Relaxed crystal structures

OsTeS (P213), relaxed in r2SCAN+rVV10:
{"group": "P2_13", "cell": {"a": 6.038}, "sites": [["Os", "4a", 0.9853, 0.9853, 0.9853], ["Te", "4a", 0.6244, 0.6244, 0.6244], ["S", "4a", 0.3818, 0.3818, 0.3818]]}

Hf2TeS3 (P-3m1), relaxed in r2SCAN+rVV10:
{"group": "P-3m1", "cell": {"a": 7.401, "c": 6.326}, "sites": [["Hf", "1a", 0, 0, 0], ["Hf", "3e", 0.5, 0, 0], ["Te", "2d", "1/3", "2/3", 0.699], ["S", "6i", 0.1673, 0.8327, 0.22]]}

Zr2TeS3 (P-3m1), relaxed in r2SCAN+rVV10:
{"group": "P-3m1", "cell": {"a": 7.479, "c": 6.296}, "sites": [["Zr", "1a", 0, 0, 0], ["Zr", "3e", 0.5, 0, 0], ["Te", "2d", "1/3", "2/3", 0.6957], ["S", "6i", 0.1672, 0.8328, 0.2225]]}

Hf2TeS3 (C2/m), relaxed in r2SCAN+rVV10:
{"group": "C2/m", "cell": {"a": 14.205, "b": 3.716, "c": 12.81, "beta": 116.62}, "sites": [["Hf", "4i", 0.2494, 0, 0.1221], ["Hf", "4i", 0.2498, 0, 0.622], ["Te", "4i", 0.1002, 0, 0.7169], ["S", "4i", 0.1434, 0, 0.2375], ["S", "4i", 0.3594, 0, 0.008], ["S", "4i", 0.3611, 0, 0.5154]]}

Hf2TeS3 (R-3m), relaxed in r2SCAN+rVV10:
{"group": "R-3m", "cell": {"a": 7.596, "c": 17.787}, "sites": [["Hf", "9e", 0.5, 0, 0], ["Hf", "3b", 0, 0, 0.5], ["Te", "6c", 0, 0, 0.2288], ["S", "18h", 0.179, 0.821, 0.0795]]}

OsTeS (Pbca), relaxed in r2SCAN+rVV10:
{"group": "Pbca", "cell": {"a": 6.04, "b": 6.146, "c": 12.108}, "sites": [["Os", "8c", 0.0145, 0.1773, 0.3815], ["Te", "8c", 0.1209, 0.0625, 0.1788], ["S", "8c", 0.8752, 0.3171, 0.0652]]}

Ru8Te13S3 (R3), relaxed in r2SCAN+rVV10:
{"group": "R3", "cell": {"a": 8.923, "c": 21.654}, "sites": [["Ru", "3a", 0, 0, 0], ["Ru", "3a", 0, 0, 0.492], ["Ru", "9b", 0.4938, 0.4973, 0.0018], ["Ru", "9b", 0.3305, 0.1709, 0.1634], ["Te", "3a", 0, 0, 0.1857], ["Te", "3a", 0, 0, 0.3153], ["Te", "3a", 0, 0, 0.6854], ["Te", "3a", 0, 0, 0.8112], ["S", "9b", 0.3301, 0.4141, 0.1011], ["Te", "9b", 0.331, 0.4157, 0.6029], ["Te", "9b", 0.6594, 0.5797, 0.8916], ["Te", "9b", 0.6784, 0.5912, 0.3961]]}

Mo2Te3S (P63/mmc), relaxed in r2SCAN+rVV10:
{"group": "P6_3/mmc", "cell": {"a": 6.887, "c": 14.035}, "sites": [["Mo", "6h", 0.1766, 0.3532, 0.25], ["Mo", "2d", "2/3", "1/3", 0.25], ["S", "4f", "1/3", "2/3", 0.1411], ["Te", "12k", 0.834, 0.668, 0.121]]}
